Relaxed structures: In0.8125Ga0.1875As/In0.6875Al0.1875Ga0.125As0.5P0.5 on InP(001)

Each layer is strained to the substrate's lattice, and an alloy is one quasirandom cell.

Bulk In0.6875Al0.1875Ga0.125As0.5P0.5, strained in its (001) plane (3 Al, 8 As, 2 Ga, 11 In and 8 P atoms), relaxed in r2SCAN+rVV10:
32
Lattice="8.3226 0 0 0 8.3226 0 0 0 11.6042" pbc="T T T"
In 0.099 0.021 0.655
Ga 4.045 0.075 0.695
In 0.06 4.141 0.699
In 4.112 4.095 0.744
As 6.149 0.018 2.004
P 6.25 4.143 2.118
P 2.163 0.121 2.16
P 2.08 4.05 2.266
In 2.115 6.276 3.533
Al 2.067 2.059 3.58
In 6.256 2.089 3.622
In 6.198 6.231 3.565
P 0.128 2.079 4.96
As 4.036 1.994 5.075
As 0.016 6.23 5.051
As 4.134 6.326 5.17
In 0.066 0.06 6.507
Al 4.102 0.021 6.558
In 0.117 4.089 6.555
In 4.069 4.137 6.602
As 6.161 0.027 7.882
As 6.259 4.14 8
As 2.163 0.013 8.095
P 2.088 4.145 8.204
In 6.206 2.043 9.521
Al 2.1 2.101 9.485
Ga 2.064 6.219 9.451
In 6.259 6.283 9.479
P 0.109 2.085 10.787
P 0.124 6.239 10.823
P 4.036 1.998 10.891
As 4.04 6.325 10.93

A superlattice of the two layers (4 Al, 36 As, 8 Ga, 36 In and 12 P atoms), relaxed in r2SCAN:
96
Lattice="8.3226 0 0 0 8.3226 0 0 0 35.8084" pbc="T T T"
In 0.001 4.12 0.719
In 4.181 0.012 0.796
In 8.312 0.045 0.806
Ga 4.166 4.155 0.803
As 2.161 4.155 2.204
As 2.095 0.011 2.336
As 6.168 4.222 2.259
As 6.232 8.246 2.407
In 2.122 2.126 3.839
In 6.209 2.119 3.837
In 2.101 6.202 3.821
Ga 6.212 6.191 3.785
As 8.214 6.222 5.233
As 0.005 2.083 5.342
As 4.26 6.142 5.328
As 4.166 2.176 5.453
Ga 4.184 4.185 6.847
In 8.309 4.182 6.861
In 4.177 8.291 6.86
In 8.301 8.29 6.863
As 2.187 4.181 8.295
As 6.14 4.165 8.322
As 2.088 8.315 8.426
As 6.228 0 8.453
In 2.124 2.132 9.955
In 6.202 2.129 9.957
In 2.122 6.201 9.95
In 6.198 6.198 9.951
As 8.311 2.118 11.488
As 8.318 6.204 11.453
As 4.177 2.188 11.612
As 4.162 6.147 11.58
In 8.288 8.3 12.996
Ga 4.182 4.19 13.058
In 8.287 4.184 13.093
In 4.176 8.309 13.051
As 2.191 4.172 14.482
As 2.055 8.321 14.541
As 6.116 4.27 14.604
As 6.245 8.212 14.642
In 2.114 2.098 16.061
In 6.2 2.081 16.07
In 2.11 6.232 16.083
Ga 6.188 6.245 16.128
As 8.236 6.195 17.518
As 0 2.131 17.563
As 4.153 1.99 17.676
As 4.22 6.33 17.652
In 0.031 8.322 19.044
Ga 4.117 0.013 19.115
In 4.16 4.148 19.143
In 8.31 4.165 19.181
As 6.157 0.006 20.496
P 2.158 0.091 20.505
P 2.092 4.065 20.638
P 6.219 4.152 20.625
Al 2.074 2.048 21.943
In 2.112 6.277 21.938
In 6.245 2.084 22.09
In 6.196 6.233 22.059
P 0.152 2.078 23.366
As 4.007 1.987 23.498
As 0.039 6.227 23.495
As 4.105 6.325 23.614
In 0.082 0.068 24.931
Al 4.092 0.022 24.988
In 0.131 4.078 24.982
In 4.061 4.129 25.034
As 6.163 0.03 26.296
As 6.263 4.135 26.426
As 2.167 0.017 26.529
P 2.088 4.141 26.645
In 6.207 2.036 27.949
Al 2.102 2.095 27.917
Ga 2.067 6.224 27.881
In 6.261 6.289 27.904
P 0.116 2.063 29.214
P 4.033 1.997 29.321
P 0.13 6.258 29.253
As 4.038 6.328 29.363
In 0.121 0.023 30.727
Ga 4.039 0.081 30.734
In 0.074 4.138 30.69
In 4.101 4.092 30.78
As 6.14 0.024 32.033
P 6.273 4.138 32.093
P 2.191 0.126 32.254
P 2.057 4.041 32.297
In 6.203 6.21 33.542
In 6.27 2.111 33.619
In 2.121 6.247 33.597
Al 2.069 2.087 33.668
P 0.09 2.051 35.024
As 4.096 2.184 35.119
As 8.306 6.275 35.064
As 4.18 6.142 35.182
